Relaxed surfaces of Na2SrGeSb2P6O24 (C2/c)

Miller indices refer to the conventional cell with roughly a = 16.5 Å, b = 15.4 Å, c = 8.0 Å, beta = 115.8°. A slab's termination, or an adsorbate's site, needn't be the most stable one. Unless it was free, the lattice is the bulk crystal's, which may come from another functional.

A (11-1) slab (4 Ge, 8 Na, 96 O, 24 P, 8 Sb and 4 Sr atoms), relaxed in r2SCAN with the first 58 atoms held:
144
Lattice="11.282 0 0 -1.7875 11.4408 0 0 0 30.4117" pbc="T T F"
O 4.666 1.147 12.28
O 5.337 8.317 12.271
O 2.121 4.516 12.362
O 9.56 6.806 12.368
O 6.769 10.661 12.401
O 6.919 6.604 13.24
O 4.262 10.489 13.242
O 2.042 1.233 13.273
O -0.368 4.671 13.321
O 8.458 9.076 13.411
O 8.946 3.027 13.66
O 3.952 3.397 13.694
P 7.511 10.296 13.722
P 2.801 4.47 13.758
O 2.644 8.555 13.817
Na -0.553 10.267 13.836
Sb 3.865 1.444 14.015
Sb 8.64 7.202 14.021
O 3.342 5.808 14.102
O 10.08 0.01 14.218
Na 6.589 4.043 14.245
P 9.789 4.119 14.203
P 3.204 9.881 14.169
O 2.032 10.929 14.284
O 8.868 5.332 14.606
O 1.77 3.848 14.733
O 6.424 9.705 14.66
O 5.666 1.629 14.798
O -0.955 7.795 14.858
O 10.45 3.646 15.554
O 3.828 9.812 15.614
O 7.724 7.593 15.678
O 3.07 1.735 15.752
O 0.626 6.109 15.805
O 7.462 0.512 16.128
P 6.29 1.56 16.243
P -0.295 7.322 16.209
Na 2.906 7.397 16.167
O -0.585 11.431 16.193
O 6.153 5.633 16.309
Sb 0.855 4.239 16.391
Sb 5.63 9.997 16.397
Na 10.047 1.174 16.576
O 6.85 2.886 16.595
P 1.984 1.144 16.689
P 6.694 6.97 16.653
O 5.542 8.044 16.718
O 0.548 8.414 16.752
O 1.036 2.365 17
O 9.863 6.77 17.091
O 7.452 10.208 17.139
O 5.233 0.952 17.17
O 2.576 4.837 17.171
O 2.726 0.779 18.011
O -0.065 4.635 18.044
O 7.373 6.925 18.049
O 4.157 3.124 18.141
O 4.828 10.293 18.132
O 1.693 4.94 7.678
O 6.668 10.34 7.69
O 7.485 8.105 8.417
O 3.201 10.12 8.431
O 9.507 5.44 8.691
O 3.284 3.515 9.032
P 7.118 9.704 8.954
P 2.2 4.653 9.058
Sb 3.329 1.407 9.177
O 8.79 2.897 9.242
Sb 8.367 6.873 9.552
O 8.387 10.214 9.573
P 9.024 4.28 9.688
O 2.94 5.808 9.699
O 1.641 8.537 9.725
P 2.516 9.774 9.711
O 1.009 4.135 9.947
O 5.1 1.909 9.974
Na 5.323 4.311 10.034
O 5.98 9.579 9.994
O 7.66 5.083 10.083
Na -0.661 10.003 10.128
O 10.019 7.698 10.155
O 1.6 10.977 10.16
O 2.33 1.827 10.848
O 3.518 9.523 10.917
O 9.877 4.308 10.98
O 7.343 7.57 11.043
O 6.775 0.4 11.065
P 5.81 1.585 11.33
O 5.289 6.011 11.437
O 0.474 6.29 11.406
O 0.524 0.146 11.623
Sr 9.156 1.602 11.606
Ge 0.385 4.393 11.632
P -0.553 7.422 11.56
Ge 5.132 10.061 11.604
O 6.605 2.764 11.783
Sr 2.881 7.161 11.758
P 1.298 1.388 11.891
P 6.183 7.078 11.949
O 0.266 2.552 12
O 0.009 8.687 12.071
O 9.485 2.754 18.341
O 9.229 8.889 18.411
P 3.312 4.363 18.462
P 8.196 10.053 18.52
O 2.889 8.677 18.628
Sr 6.614 4.28 18.653
Ge 4.363 1.38 18.808
Ge 9.109 7.048 18.78
Sr 0.339 9.838 18.806
O 8.971 11.294 18.789
P 10.048 4.019 18.852
O 9.021 5.15 19.005
O 4.205 5.43 18.974
P 3.685 9.856 19.081
O 2.72 11.041 19.346
O 2.151 3.871 19.369
O -0.383 7.133 19.432
O 5.977 1.918 19.494
O 7.164 9.614 19.564
O 7.894 0.464 20.252
Na 10.155 1.437 20.283
O -0.524 3.743 20.256
O 1.834 6.358 20.328
O 3.514 1.861 20.418
Na 4.171 7.129 20.377
O 4.395 9.531 20.438
O 8.485 7.306 20.465
P 6.978 1.667 20.7
O 7.853 2.904 20.687
O 6.555 5.633 20.713
P 0.47 7.161 20.724
O 1.108 1.227 20.839
Sb 1.127 4.568 20.86
O 0.704 8.544 21.17
Sb 6.165 10.034 21.234
P 7.295 6.788 21.354
O 6.211 7.926 21.38
P 2.376 1.737 21.457
O -0.013 6.001 21.721
O 6.294 1.321 21.981
O 2.01 3.336 21.995
O 2.827 1.101 22.721
O 7.802 6.501 22.734
